Relaxed surfaces of RbMgBi (P4/nmm)

Miller indices refer to the conventional cell with roughly a = 4.9 Å, c = 8.7 Å. A slab's termination, or an adsorbate's site, needn't be the most stable one. Unless it was free, the lattice is the bulk crystal's, which may come from another functional.

A (001) slab (4 Bi, 4 Mg and 4 Rb atoms), relaxed in r2SCAN+rVV10:
12
Lattice="4.9454 0 0 0 4.9454 0 0 0 30.6041" pbc="T T F"
Rb 1.236 1.236 7.971
Bi 3.709 3.709 9.293
Mg 3.709 1.236 10.985
Mg 1.236 3.709 10.985
Bi 1.236 1.236 12.674
Rb 3.709 3.709 14.026
Rb 1.236 1.236 16.578
Bi 3.709 3.709 17.93
Mg 3.709 1.236 19.619
Mg 1.236 3.709 19.619
Bi 1.236 1.236 21.311
Rb 3.709 3.709 22.634
